Relaxed point defects in InSeSb (C2/m)

Each is one defect in a periodic cell, named by the atoms that it adds and removes. Nearby atoms may have rearranged, and its site needn't be the most stable one. Unless it was free, the lattice is the bulk crystal's, which may come from another functional.

One interstitial In atom (In17Sb16Se16, charge -3), relaxed in r2SCAN+rVV10:
49
Lattice="3.5329 -8.1415 -7.0879 3.5329 8.1415 -7.0879 9.0314 0 7.8508" pbc="T T T"
Sb 7.313 -2.155 -11.009
Sb 7.395 2.05 -10.91
Sb 9.202 -0.103 -10.22
Se 5.246 4.043 -8.13
Se 5.176 -4.092 -7.934
Se 5.189 0.048 -7.929
In 7.822 -0.174 -7.814
In 7.866 4.09 -7.715
In 7.924 -4.322 -7.588
Se 11.629 -1.951 -7.546
Se 8.57 1.899 -6.402
In 5.248 -2.018 -6.296
In 5.229 5.985 -6.334
In 5.299 -6.147 -6.224
Se 7.944 -2.063 -5.984
In 11.738 0.112 -5.896
In 5.211 2.125 -5.829
Se 7.85 5.753 -5.668
Se 7.866 -5.959 -5.487
Se 14.439 0.057 -5.534
Sb 3.851 -2.024 -3.893
In 7.884 1.948 -3.689
Sb 10.406 -0.022 -3.431
Sb 10.336 4.122 -3.408
Sb 10.305 -3.973 -3.326
Sb 5.74 -4.038 -3.036
Sb 3.786 1.993 -2.98
Sb 5.758 4.147 -2.993
Sb 5.727 -0.101 -2.897
Sb 12.157 2.081 -2.483
Sb 12.263 -2.017 -2.447
Se 2.082 -0.037 -0.79
Se 8.13 -2.161 -0.669
Se 8.282 -6.08 -0.581
Se 8.009 2.254 -0.517
In 10.954 -5.981 -0.133
In 10.731 -1.955 -0.075
In 10.657 2.043 -0.11
In 10.798 6.129 -0.134
In 4.836 -0.065 -0.045
In 7.528 -0.026 1
In 8.08 -4.077 1.158
In 8.073 4.187 1.294
Se 10.451 0.057 1.589
Se 10.794 4.081 1.595
Se 10.755 -3.993 1.661
Sb 6.672 0.045 3.796
Sb 8.626 2.031 4.425
Sb 8.651 -1.898 4.53

One interstitial In atom (In17Sb16Se16, charge +2, atomic moments summing to 0.6 μB), relaxed in r2SCAN+rVV10:
49
Lattice="3.5329 -8.1415 -7.0879 3.5329 8.1415 -7.0879 9.0314 0 7.8508" pbc="T T T"
Sb 7.469 -1.93 -10.997
Sb 7.523 2.071 -10.924
Sb 9.422 0.026 -10.15
Se 5.302 -0.008 -8.051
Se 5.303 -4.068 -8.022
Se 5.297 4.132 -8.041
In 8.003 -0.06 -7.766
In 7.994 4.192 -7.748
In 7.987 -4.083 -7.643
Se 11.577 2.083 -7.555
Se 11.555 -1.984 -7.488
In 5.339 2.057 -6.379
In 5.33 -6.079 -6.281
In 5.384 -2.027 -6.327
In 5.353 6.148 -6.311
Se 8.05 2.057 -6.104
Se 8.075 -2.012 -5.98
In 11.634 0.09 -5.829
Se 14.317 0.079 -5.437
Sb 3.841 2.059 -3.992
Sb 3.987 -2.092 -3.917
Sb 10.205 -4.019 -3.318
Sb 10.417 0.081 -3.32
Sb 10.421 4.076 -3.343
In 8.047 2.083 -3.188
Sb 5.671 4.071 -3.063
Sb 5.91 -4.054 -3.033
Sb 5.679 0.079 -3.035
Sb 12.155 -2.059 -2.476
Sb 12.249 2.085 -2.388
Se 1.755 0.044 -0.929
In 4.438 0.059 -0.536
Se 8.038 -1.989 -0.427
Se 8.04 2.091 -0.273
In 10.762 -6.056 -0.096
In 10.741 -1.998 -0.07
In 10.751 2.09 -0.001
In 10.711 6.18 -0.045
Se 4.522 -2.001 1.135
In 8.124 -4.048 1.244
Se 4.515 2.068 1.176
In 8.101 -0.044 1.372
In 8.096 4.207 1.389
Se 10.807 -4.035 1.637
Se 10.799 0.017 1.664
Se 10.796 4.155 1.671
Sb 6.654 0.058 3.747
Sb 8.569 2.078 4.547
Sb 8.579 -1.898 4.634

One interstitial Sb atom (In16Sb17Se16, charge +1), relaxed in r2SCAN+rVV10:
49
Lattice="3.5329 -8.1415 -7.0879 3.5329 8.1415 -7.0879 9.0314 0 7.8508" pbc="T T T"
Sb 7.387 -2.059 -10.926
Sb 7.563 2.09 -10.796
Sb 9.328 -0.079 -10.091
Se 5.356 4.047 -7.956
Se 5.257 -4.037 -7.922
Se 5.246 -0.041 -7.944
In 7.981 -0.007 -7.653
In 7.939 -4.005 -7.596
In 8.097 4.032 -7.579
Se 11.582 -1.966 -7.549
Se 11.582 1.995 -7.527
In 5.384 1.991 -6.275
In 5.354 -2.022 -6.154
In 5.391 5.981 -6.163
In 5.365 -5.97 -6.134
Se 8.053 -1.977 -5.894
Se 8.05 1.983 -5.867
In 11.652 0.027 -5.766
Se 14.389 0.061 -5.473
Sb 4.172 1.898 -3.754
Sb 4.132 -2.231 -3.644
Sb 9.969 -3.85 -3.522
Sb 10.316 3.997 -3.422
Sb 10.31 0.097 -3.325
Sb 5.788 4.15 -2.913
Sb 6.129 -4.268 -2.81
Sb 5.973 -0.15 -2.819
Sb 12.076 -2.072 -2.623
Sb 12.255 2.074 -2.485
Se 1.824 0.017 -0.701
Se 8.033 2.105 -0.525
Se 8.035 -2.082 -0.434
In 4.538 -0.029 -0.412
In 10.749 -6.107 -0.183
In 10.737 -2.148 -0.198
In 10.711 2.176 -0.161
In 10.714 6.167 -0.05
In 8.024 0.044 1.166
Se 4.535 2.097 1.188
In 8.002 4.125 1.249
In 8.17 -4.12 1.263
Se 4.536 -2.089 1.281
Se 10.738 -0.001 1.465
Se 10.852 -4.09 1.581
Se 10.745 4.112 1.628
Sb 6.583 0.171 3.569
Sb 10.791 -0.002 4.31
Sb 8.437 2.243 4.392
Sb 8.38 -1.878 4.51

One interstitial Sb atom (In16Sb17Se16, charge +3), relaxed in r2SCAN+rVV10:
49
Lattice="3.5329 -8.1415 -7.0879 3.5329 8.1415 -7.0879 9.0314 0 7.8508" pbc="T T T"
Sb 7.436 -1.991 -10.946
Sb 7.494 2.041 -10.867
Sb 9.368 -0.021 -10.089
Se 5.261 -4.131 -7.98
Se 5.252 -0.067 -7.98
Se 5.274 4.089 -8
In 7.949 -0.151 -7.708
In 7.966 4.17 -7.685
In 7.935 -4.145 -7.566
Se 11.564 2.052 -7.622
Se 11.51 -1.994 -7.53
In 5.355 -2.101 -6.272
In 5.266 2.016 -6.333
In 5.313 6.107 -6.275
In 5.287 -6.144 -6.235
Se 7.989 1.998 -6.028
Se 8.05 -2.076 -5.914
In 11.637 0.08 -5.886
Se 14.31 0.059 -5.475
Sb 3.789 1.998 -3.938
Sb 4.001 -2.186 -3.848
Sb 10.197 -4.055 -3.367
Sb 10.439 0.067 -3.366
Sb 10.434 4.022 -3.392
Sb 8.035 2.049 -3.201
Sb 5.924 -4.136 -2.954
Sb 5.637 0.024 -2.974
Sb 5.609 4.011 -2.997
Sb 12.131 -2.092 -2.508
Sb 12.276 2.057 -2.403
Se 1.75 -0.01 -0.905
Se 8.016 -2.025 -0.489
In 4.423 0.009 -0.457
Se 8.051 2.079 -0.348
In 10.755 -6.071 -0.134
In 10.723 -2.031 -0.088
In 10.669 6.166 -0.087
In 10.77 2.054 -0.02
In 8.094 -4.086 1.17
Se 4.487 -2.05 1.214
Se 4.476 2.015 1.247
In 8.06 -0.089 1.309
In 8.083 4.21 1.341
Se 10.763 -4.064 1.622
Se 10.75 -0.02 1.644
Se 10.779 4.137 1.623
Sb 6.57 0.067 3.668
Sb 8.544 2.026 4.498
Sb 8.488 -1.876 4.576

One interstitial Sb atom (In16Sb17Se16, charge -1), loosely relaxed in r2SCAN+rVV10:
49
Lattice="3.5329 -8.1415 -7.0879 3.5329 8.1415 -7.0879 9.0314 0 7.8508" pbc="T T T"
Sb 7.612 -2.102 -10.702
Sb 7.584 2.107 -10.696
Se 5.17 0.026 -10.171
Sb 9.379 0.01 -9.803
Se 5.376 -4.233 -7.895
Se 5.404 4.22 -7.906
Sb 5.065 0.022 -7.662
In 8.076 -4.1 -7.478
Se 11.563 -2.076 -7.504
Se 11.579 2.06 -7.5
In 8.115 4.115 -7.513
In 7.906 0.009 -7.396
In 5.416 -6.165 -6.058
In 5.353 -2.314 -6.112
In 5.394 2.335 -6.088
In 5.444 6.148 -6.065
In 11.622 -0.007 -5.83
Se 8.056 -2.104 -5.72
Se 8.095 2.135 -5.735
Se 14.336 -0.018 -5.562
Sb 4.03 -2.145 -3.67
Sb 4.019 2.138 -3.674
Sb 10.073 4.22 -3.477
Sb 10.05 -4.144 -3.428
Sb 10.208 -0.006 -3.434
Sb 5.837 -0.003 -2.975
Sb 6.031 -4.052 -2.807
Sb 6.009 4.02 -2.758
Sb 12.045 -2.13 -2.673
Sb 12.003 2.143 -2.666
Se 1.729 -0.004 -0.734
In 4.443 0.012 -0.562
Se 8.058 -2.006 -0.453
Se 8.004 1.99 -0.404
In 10.766 -2.033 -0.181
In 10.709 2.038 -0.183
In 10.745 -6.07 -0.129
In 10.727 6.046 -0.138
Se 4.611 -1.94 1.231
In 8.095 -4.023 1.295
In 8.106 -0.026 1.323
Se 4.588 1.949 1.251
In 8.054 4.029 1.321
Se 10.808 -4.039 1.592
Se 10.796 0.001 1.555
Se 10.78 4.028 1.592
Sb 6.758 0 3.762
Sb 8.582 -2.095 4.543
Sb 8.554 2.122 4.527

One interstitial Sb atom (In16Sb17Se16, charge -3), relaxed in r2SCAN+rVV10:
49
Lattice="3.5329 -8.1415 -7.0879 3.5329 8.1415 -7.0879 9.0314 0 7.8508" pbc="T T T"
Sb 7.41 2.101 -10.98
Sb 7.645 -2.033 -10.726
Sb 9.369 0.189 -10.052
Se 5.509 -4.077 -8.005
Se 5.386 -0.004 -7.988
Se 5.19 4.043 -7.834
Se 11.554 -1.844 -7.581
In 8.042 0.051 -7.59
In 7.916 4.043 -7.589
Se 11.508 2.044 -7.547
In 8.223 -4 -7.419
In 5.361 -2.05 -6.291
In 5.41 -6.069 -6.247
In 5.218 1.938 -6.09
In 5.369 6.083 -6.139
Se 7.998 2.033 -5.856
Se 8.044 -1.891 -5.782
In 11.639 0.103 -5.776
Se 8.006 -5.962 -5.668
Se 7.986 5.896 -5.709
Se 14.339 0.119 -5.511
Sb 3.914 -1.833 -3.914
Sb 10.233 -3.988 -3.531
Sb 4.335 2.324 -3.365
Sb 10.41 4.142 -3.387
Sb 10.307 0.119 -3.325
Sb 5.718 -4.012 -2.961
Sb 5.958 -0.032 -3.009
Sb 12.183 -2.002 -2.7
Sb 6.232 4.337 -2.709
Sb 12.231 2.101 -2.484
Se 8.009 -2.344 -0.856
Se 2.033 -0.034 -0.766
Se 8.351 2.123 -0.581
In 10.667 -2.263 -0.396
In 10.691 -6.16 -0.318
In 4.847 -0.045 -0.3
In 10.721 6.258 -0.147
In 10.971 2.215 0.079
In 7.442 -0.071 0.839
In 8.086 4.138 1.098
In 8.178 -4.009 1.199
Se 10.907 -4.197 1.419
Se 9.86 -0.917 1.659
Se 10.728 4.394 1.665
Sb 11.443 0.908 2.543
Sb 6.678 0.018 3.727
Sb 8.58 2.094 4.369
Sb 8.647 -1.904 4.587

One interstitial Sb atom (In16Sb17Se16, charge +2, atomic moments summing to 0.5 μB), relaxed in r2SCAN+rVV10:
49
Lattice="3.5329 -8.1415 -7.0879 3.5329 8.1415 -7.0879 9.0314 0 7.8508" pbc="T T T"
Sb 7.297 -1.909 -10.993
Sb 7.506 2.094 -10.855
Sb 9.319 -0.027 -10.118
Se 5.255 -4.131 -7.966
Se 5.26 -0.058 -7.96
Se 5.268 4.103 -8.01
In 7.962 -0.146 -7.701
In 7.953 4.173 -7.676
In 7.948 -4.119 -7.642
Se 11.534 2.016 -7.583
Se 11.511 -1.99 -7.524
In 5.366 -2.1 -6.265
In 5.268 2.038 -6.33
In 5.272 6.122 -6.264
In 5.308 -6.128 -6.216
Se 7.99 2.002 -6.03
Se 8.052 -2.082 -5.92
In 11.62 0.051 -5.808
Se 14.312 0.058 -5.485
Sb 3.81 2.101 -3.93
Sb 4.002 -2.144 -3.844
Sb 10.426 3.976 -3.386
Sb 10.248 -4.045 -3.335
Sb 10.398 -0.097 -3.3
Sb 8.026 2.042 -3.187
Sb 5.642 4.166 -3.063
Sb 5.625 0.085 -2.977
Sb 5.932 -4.086 -2.933
Sb 12.276 -2.171 -2.461
Sb 12.239 1.961 -2.431
Se 1.748 0.014 -0.897
Se 8.046 -2.038 -0.491
In 4.415 0.023 -0.457
Se 8.054 2.07 -0.339
In 10.729 -6.09 -0.151
In 10.769 -2.051 -0.102
In 10.663 6.171 -0.101
In 10.774 2.032 -0.033
In 8.094 -4.097 1.178
Se 4.461 -2.038 1.213
Se 4.504 2.053 1.216
In 8.083 -0.103 1.306
In 8.078 4.21 1.34
Se 10.762 -4.087 1.615
Se 10.766 -0.034 1.646
Se 10.78 4.13 1.594
Sb 6.565 0.019 3.649
Sb 8.528 1.974 4.487
Sb 8.493 -1.921 4.565

One interstitial Sb atom (In16Sb17Se16, charge -2, atomic moments summing to 0.5 μB), relaxed in r2SCAN+rVV10:
49
Lattice="3.5329 -8.1415 -7.0879 3.5329 8.1415 -7.0879 9.0314 0 7.8508" pbc="T T T"
Sb 7.586 -2.124 -10.619
Sb 7.548 2.089 -10.606
Se 5.254 -0.027 -10.432
Sb 9.383 -0.005 -9.8
Se 5.353 -4.225 -7.762
Sb 5.013 -0.026 -7.781
Se 5.391 4.132 -7.778
Se 11.574 -2.019 -7.575
Se 11.594 2.119 -7.572
In 8.047 -4.124 -7.394
In 7.853 -0.035 -7.417
In 8.105 4.047 -7.432
In 5.363 -6.182 -5.97
In 5.327 -2.202 -6.013
In 5.358 2.138 -5.999
In 5.432 6.065 -5.969
In 11.642 0.054 -5.899
Se 8.049 -2.101 -5.666
Se 14.354 0.05 -5.687
Se 8.08 2.046 -5.684
Sb 3.959 -2.227 -3.573
Sb 3.93 2.164 -3.581
Sb 10.048 -4.099 -3.491
Sb 10.273 0.019 -3.474
Sb 10.152 4.204 -3.524
Sb 5.713 -0.024 -2.927
Sb 12.102 -2.119 -2.752
Sb 6.021 -4.057 -2.735
Sb 12.085 2.136 -2.664
Sb 5.985 3.961 -2.682
Se 1.68 -0.055 -0.615
Se 8.123 -1.956 -0.495
In 4.391 -0.032 -0.482
Se 8.022 2.018 -0.445
In 10.775 -6.018 -0.258
In 10.863 -1.949 -0.22
In 10.73 2.075 -0.199
In 10.739 6.09 -0.218
In 8.16 -3.978 1.234
In 8.032 4.09 1.248
Se 4.602 -1.987 1.306
In 8.116 0.012 1.284
Se 4.536 1.911 1.33
Se 10.861 -4.01 1.506
Se 10.765 4.097 1.541
Se 10.798 0.054 1.565
Sb 6.781 0.009 3.728
Sb 8.585 2.161 4.407
Sb 8.633 -2.073 4.49

One interstitial Sb atom (In16Sb17Se16, charge -4, atomic moments summing to 0.5 μB), relaxed in r2SCAN+rVV10:
49
Lattice="3.5329 -8.1415 -7.0879 3.5329 8.1415 -7.0879 9.0314 0 7.8508" pbc="T T T"
Sb 7.41 2.074 -10.965
Sb 7.626 -2.074 -10.697
Sb 9.362 0.147 -10.052
Se 5.407 -0.028 -8.077
Se 5.521 -4.11 -7.986
Se 5.185 3.941 -7.698
Se 11.555 -1.843 -7.613
In 8.037 0.098 -7.592
Se 11.546 2.049 -7.601
In 7.876 4.094 -7.614
In 8.222 -3.995 -7.322
In 5.306 -2.026 -6.358
In 5.404 -6.099 -6.226
In 5.374 6.032 -6.095
Se 8.188 2.108 -5.895
Se 7.999 -1.842 -5.774
In 11.65 0.116 -5.812
In 5.35 1.691 -5.836
Se 8.01 5.978 -5.765
Se 7.978 -5.913 -5.518
Se 14.345 0.123 -5.534
Sb 3.913 -1.812 -3.951
Sb 10.196 -3.952 -3.575
Sb 10.406 4.135 -3.412
Sb 6.072 -0.04 -3.3
Sb 10.357 0.136 -3.336
Sb 5.7 -4.022 -2.974
Sb 4.204 2.132 -2.874
Sb 12.184 -2.018 -2.672
Sb 6.138 4.23 -2.664
Sb 12.247 2.136 -2.474
Se 7.978 -2.328 -0.891
Se 1.934 -0.079 -0.727
Se 8.402 2.145 -0.6
In 10.644 -2.217 -0.381
In 4.792 0.162 -0.447
In 10.715 -6.158 -0.343
In 10.743 6.263 -0.184
In 11.047 2.183 0.143
In 7.416 -0.064 0.725
In 8.088 4.151 1.075
In 8.159 -4.003 1.166
Se 10.901 -4.189 1.39
Se 9.849 -0.838 1.645
Se 10.708 4.421 1.664
Sb 11.547 0.958 2.674
Sb 6.638 0.009 3.608
Sb 8.522 2.087 4.289
Sb 8.633 -1.876 4.51

One interstitial Se atom (In16Sb16Se17, charge +2), loosely relaxed in r2SCAN+rVV10:
49
Lattice="3.5329 -8.1415 -7.0879 3.5329 8.1415 -7.0879 9.0314 0 7.8508" pbc="T T T"
Sb 7.605 -1.948 -11.072
Sb 7.549 2.031 -11.001
Sb 9.497 0.036 -10.202
Se 5.409 -4.049 -8.076
Se 5.328 0.041 -8.146
Se 5.341 4.116 -8.134
In 8.068 0.031 -7.811
In 8.065 4.105 -7.849
In 8.032 -3.997 -7.404
Se 11.553 1.914 -7.449
Se 11.494 -2.087 -7.342
In 5.472 2.087 -6.453
In 5.347 -6.095 -6.362
In 5.325 -1.971 -6.404
In 5.434 6.144 -6.438
Se 8.137 2.073 -6.131
Se 8.03 -1.863 -5.915
In 11.58 -0.054 -5.64
Se 14.294 -0.054 -5.32
Sb 4.068 1.926 -4.036
Sb 4.007 -2.056 -3.941
Se 7.998 4.697 -3.721
Sb 10.528 3.989 -3.264
Sb 5.924 -4.072 -3.166
Sb 10.144 -4.123 -3.245
Sb 5.951 -0.057 -3.156
Sb 10.163 -0.09 -3.237
Sb 5.611 4.035 -2.901
Sb 12.062 -2.125 -2.431
Sb 12.096 1.809 -2.292
Se 1.769 0.053 -1.036
In 4.49 0.137 -0.794
Se 8.023 -2.06 -0.372
Se 7.99 1.986 -0.306
In 10.72 -6.191 0.013
In 10.721 -2.083 0.025
In 10.654 1.972 0.099
In 10.637 6.052 0.071
Se 4.599 -1.921 0.87
Se 4.524 1.981 1.134
In 8.083 -4.143 1.227
In 8.021 -0.065 1.403
In 8.038 4.005 1.445
Se 10.737 -4.138 1.725
Se 10.74 -0.07 1.782
Se 10.76 4.02 1.764
Sb 6.62 -0.019 3.821
Sb 8.523 2.01 4.646
Sb 8.532 -1.951 4.755

One interstitial Se atom (In16Sb16Se17, charge +4), loosely relaxed in r2SCAN+rVV10:
49
Lattice="3.5329 -8.1415 -7.0879 3.5329 8.1415 -7.0879 9.0314 0 7.8508" pbc="T T T"
Sb 5.734 -1.541 -11.344
Sb 8.168 -0.185 -10.4
Se 5.484 -4.1 -8.01
Se 5.385 3.958 -7.908
In 7.734 -0.161 -7.651
Se 5.043 -0.101 -7.716
In 8.144 -4.214 -7.474
In 8.097 3.978 -7.544
In 5.414 -6.052 -6.174
In 5.412 -2.208 -6.133
In 11.511 -0.002 -6.064
In 5.402 1.975 -6.137
In 5.581 5.891 -6.141
Se 8.113 1.847 -5.965
Se 8.136 -2.089 -5.896
Se 14.247 -0.017 -5.651
Sb 3.911 -5.517 -3.877
Se 4.623 4.983 -3.823
Sb 4.01 -2.142 -3.712
Sb 4.011 2.056 -3.703
Sb 10.193 0.142 -3.599
Sb 10.428 -4.166 -3.472
Sb 10.362 4.082 -3.485
Sb 6.12 -4.061 -2.776
Sb 5.907 -0.074 -2.768
Sb 12.219 2.006 -2.717
Sb 11.889 -1.88 -2.567
Sb 6.469 3.464 -2.496
Se 8.136 -6.076 -0.63
Se 1.714 -0.127 -0.572
Se 8.036 6.043 -0.617
Se 8.108 -1.982 -0.502
Se 8.105 2.003 -0.499
In 4.444 -0.066 -0.355
In 10.821 -5.911 -0.277
In 10.866 1.984 -0.276
In 10.75 6.053 -0.337
In 10.772 -1.881 -0.006
In 8.138 -4.073 1.15
In 8.224 4.08 1.17
Se 4.649 -2.146 1.319
In 8.069 -0.013 1.275
Se 4.531 1.945 1.379
Se 10.904 4.059 1.403
Se 10.857 -4.01 1.527
Se 10.776 0.143 1.651
Sb 6.748 0.035 3.714
Sb 8.692 -2.006 4.412
Sb 8.784 1.955 4.488

One interstitial Se atom (In16Sb16Se17, charge -2), loosely relaxed in r2SCAN+rVV10:
49
Lattice="3.5329 -8.1415 -7.0879 3.5329 8.1415 -7.0879 9.0314 0 7.8508" pbc="T T T"
Sb 7.19 -1.824 -11.189
Sb 7.515 2.054 -10.805
Sb 9.283 -0.148 -10.104
Se 5.34 4.059 -7.951
Se 5.292 -0.067 -7.948
Se 5.502 -4.072 -7.773
Se 11.712 -1.825 -7.659
In 7.999 -0.114 -7.623
Se 11.615 2.074 -7.577
In 8.045 4.064 -7.636
In 8.453 -4.074 -7.028
In 5.417 6.116 -6.26
In 5.336 -6.117 -6.156
In 5.349 -2.028 -6.151
In 5.425 2.017 -6.242
Se 8.101 1.988 -6.003
In 11.734 0.057 -5.84
Se 7.953 -1.785 -5.567
Se 14.45 0.095 -5.563
Sb 3.72 1.797 -4.042
Sb 4.013 -2.032 -3.705
Sb 10.266 -4.091 -3.487
Sb 10.356 0.09 -3.417
Se 7.381 4.061 -3.335
Sb 10.482 4.069 -3.339
Sb 5.818 0.13 -2.973
Sb 5.911 -4.081 -2.944
Sb 4.943 4.088 -2.852
Sb 12.144 -2.076 -2.688
Sb 12.302 1.992 -2.464
Se 1.771 0.062 -0.874
Se 8.156 1.832 -0.581
Se 8.074 -2.095 -0.511
In 4.483 0.105 -0.513
In 10.796 -6.068 -0.259
In 10.79 -2.042 -0.259
In 10.778 2.027 -0.098
In 10.8 6.106 -0.106
In 7.662 4.065 0.854
Se 4.557 -2.006 1.097
In 8.148 -0.069 1.224
In 8.219 -4.073 1.256
Se 10.92 -4.055 1.479
Se 10.852 -0.088 1.547
Se 4.405 1.784 1.533
Se 10.598 4.069 1.551
Sb 6.828 -0.082 3.69
Sb 8.634 2.074 4.41
Sb 8.776 -1.996 4.611

One interstitial Se atom (In16Sb16Se17, charge +1, atomic moments summing to 0.6 μB), relaxed in r2SCAN+rVV10:
49
Lattice="3.5329 -8.1415 -7.0879 3.5329 8.1415 -7.0879 9.0314 0 7.8508" pbc="T T T"
Sb 7.446 -1.867 -11.094
Sb 7.579 2.047 -10.921
Sb 9.469 -0.029 -10.171
Se 5.354 4.097 -8.054
Se 5.336 -4.06 -7.989
Se 5.338 -0.01 -8.044
In 8.062 -0.006 -7.766
In 8.071 4.097 -7.754
Se 11.548 1.97 -7.484
In 7.989 -4.038 -7.436
Se 11.522 -2.045 -7.398
In 5.46 2.059 -6.368
In 5.439 6.139 -6.362
In 5.359 -6.106 -6.286
In 5.364 -1.999 -6.3
Se 8.132 2.022 -6.081
Se 8.074 -1.934 -5.9
In 11.591 -0.018 -5.698
Se 14.307 0.003 -5.415
Sb 3.916 1.86 -4.038
Sb 4.057 -2.05 -3.846
Se 7.83 4.394 -3.497
Sb 10.157 -4.105 -3.334
Sb 10.195 -0.003 -3.288
Sb 10.564 4.006 -3.259
Sb 5.964 -4.073 -3.056
Sb 5.935 0.033 -3.102
Sb 5.376 4.051 -2.969
Sb 12.057 -2.087 -2.516
Sb 12.2 1.853 -2.365
Se 1.772 0.055 -0.962
In 4.496 0.092 -0.723
Se 8.017 -2.06 -0.402
Se 8.012 2.003 -0.363
In 10.717 -6.141 -0.072
In 10.717 -2.073 -0.071
In 10.692 1.983 -0.011
In 10.67 6.089 -0.012
Se 4.591 -1.934 0.955
Se 4.54 1.986 1.168
In 8.114 -4.116 1.255
In 8.044 -0.045 1.346
In 8.061 4.032 1.366
Se 10.797 -4.104 1.644
Se 10.761 -0.066 1.676
Se 10.776 4.036 1.67
Sb 6.665 -0.051 3.773
Sb 8.527 2.021 4.576
Sb 8.632 -1.939 4.713

One interstitial Se atom (In16Sb16Se17, charge +3, atomic moments summing to 0.5 μB), loosely relaxed in r2SCAN+rVV10:
49
Lattice="3.5329 -8.1415 -7.0879 3.5329 8.1415 -7.0879 9.0314 0 7.8508" pbc="T T T"
Sb 7.84 1.86 -10.795
Sb 5.417 0.036 -10.716
Sb 9.738 -0.017 -9.795
Se 5.306 -4.105 -7.928
Se 5.395 -0.015 -7.834
Se 5.27 4.058 -7.801
Se 11.662 1.947 -7.662
In 8.004 -4.072 -7.592
In 8.115 -0.055 -7.516
In 7.956 4.068 -7.465
In 5.417 -6.139 -6.255
In 5.381 -2.149 -6.132
In 5.403 2.054 -6.083
In 5.385 6.106 -6.121
In 11.664 -0.132 -5.995
Se 8.068 -2.109 -5.813
Se 8.105 2.003 -5.815
Se 14.393 -0.109 -5.684
Se 3.934 5.808 -3.99
Sb 3.885 -2.005 -3.771
Sb 3.996 1.967 -3.687
Sb 10.163 -0.184 -3.625
Sb 10.321 -4.329 -3.547
Sb 10.411 4.036 -3.509
Sb 5.777 4.167 -2.994
Sb 5.874 -0.075 -2.869
Sb 5.773 -3.955 -2.808
Sb 12.037 -2.164 -2.683
Sb 11.991 1.788 -2.637
Se 1.756 -0.078 -0.777
Se 8.114 -2.166 -0.593
Se 8.105 1.881 -0.615
Se 8.112 5.953 -0.574
In 4.486 -0.06 -0.452
In 10.832 -6.106 -0.28
In 10.8 5.862 -0.281
In 10.813 -2.132 -0.176
In 10.767 1.855 -0.125
In 8.219 -4.169 1.135
In 8.117 -0.137 1.137
In 8.165 3.895 1.121
Se 4.566 2.031 1.2
Se 4.495 -2.042 1.357
Se 10.915 -4.174 1.525
Se 10.858 3.923 1.5
Se 10.832 -0.147 1.565
Sb 6.808 -0.104 3.612
Sb 8.749 1.887 4.425
Sb 8.743 -2.089 4.452

One interstitial Se atom (In16Sb16Se17, charge -1, atomic moments summing to 0.6 μB), relaxed in r2SCAN+rVV10:
49
Lattice="3.5329 -8.1415 -7.0879 3.5329 8.1415 -7.0879 9.0314 0 7.8508" pbc="T T T"
Sb 7.231 -1.813 -11.087
Sb 7.525 2.054 -10.809
Sb 9.329 -0.108 -10.076
Se 5.301 -0.066 -7.922
Se 5.309 4.059 -7.913
Se 5.517 -4.08 -7.8
Se 11.638 -1.896 -7.649
In 8.01 -0.07 -7.615
Se 11.611 2.066 -7.604
In 8.016 4.063 -7.603
In 8.359 -4.082 -7.077
In 5.361 -6.116 -6.152
In 5.373 -2.043 -6.151
In 5.402 2.01 -6.216
In 5.4 6.105 -6.214
Se 8.082 1.989 -5.958
In 11.687 0.046 -5.863
Se 8.012 -1.833 -5.612
Se 14.399 0.075 -5.574
Sb 3.721 1.785 -3.986
Sb 4.008 -2.05 -3.72
Sb 10.216 -4.082 -3.501
Sb 10.322 0.094 -3.429
Se 7.45 4.08 -3.375
Sb 10.527 4.073 -3.365
Sb 5.825 0.093 -2.973
Sb 5.898 -4.08 -2.911
Sb 5.041 4.067 -2.864
Sb 12.115 -2.071 -2.707
Sb 12.306 1.973 -2.494
Se 1.768 0.04 -0.836
Se 8.097 1.904 -0.568
Se 8.064 -2.068 -0.521
In 4.482 0.055 -0.521
In 10.78 -2.04 -0.264
In 10.789 -6.078 -0.249
In 10.762 2.028 -0.152
In 10.77 6.123 -0.152
In 7.845 4.071 0.984
Se 4.546 -2.005 1.135
In 8.221 -4.069 1.22
In 8.132 -0.043 1.215
Se 10.925 -4.053 1.469
Se 10.842 -0.062 1.515
Se 4.467 1.819 1.48
Se 10.625 4.075 1.527
Sb 6.808 -0.075 3.674
Sb 8.606 2.081 4.405
Sb 8.779 -1.974 4.592

In in place of one Sb atom (In17Sb15Se16, charge +2), relaxed in r2SCAN+rVV10:
48
Lattice="3.5329 -8.1415 -7.0879 3.5329 8.1415 -7.0879 9.0314 0 7.8508" pbc="T T T"
Sb 8.145 -2.037 -10.577
Sb 9.016 1.581 -10.304
In 7.609 0.119 -8.204
Se 4.972 -0.04 -8.018
Se 5.244 4.087 -7.902
Se 5.186 -4.237 -7.772
In 7.907 -4.166 -7.694
Se 11.505 -1.901 -7.595
In 7.94 4.017 -7.593
Se 11.454 2.117 -7.468
Se 8.053 -1.857 -6.381
In 5.367 -2.034 -6.258
In 5.266 1.969 -6.255
In 5.37 6.069 -6.171
Se 7.952 1.856 -6.104
In 5.38 -6.215 -6.016
In 11.541 0.091 -5.769
Se 14.264 0.09 -5.463
Sb 3.841 1.949 -3.854
Sb 3.95 -2.205 -3.844
Sb 10.043 -3.919 -3.471
Sb 10.148 4.083 -3.359
Sb 10.17 0.019 -3.344
In 7.304 7.363 -3.181
Sb 5.732 -0.075 -2.995
Sb 5.949 3.658 -2.891
Sb 6.081 -3.79 -2.732
Sb 12.036 -2.044 -2.539
Sb 12.04 2.068 -2.525
Se 1.666 -0.009 -0.713
In 4.405 0.029 -0.541
Se 8.005 -1.983 -0.427
Se 7.988 2.073 -0.44
In 10.617 -6.014 -0.069
In 10.71 -1.998 -0.071
In 10.687 2.112 -0.078
In 10.678 6.211 -0.077
Se 4.564 -2.007 1.202
In 8.055 0.04 1.233
Se 4.602 2.035 1.198
In 8 4.111 1.248
In 8.034 -3.982 1.329
Se 10.718 0.062 1.639
Se 10.684 4.176 1.622
Se 10.733 -4.022 1.663
Sb 6.726 -0.029 3.689
Sb 8.34 2.18 4.528
Sb 8.518 -2.06 4.589
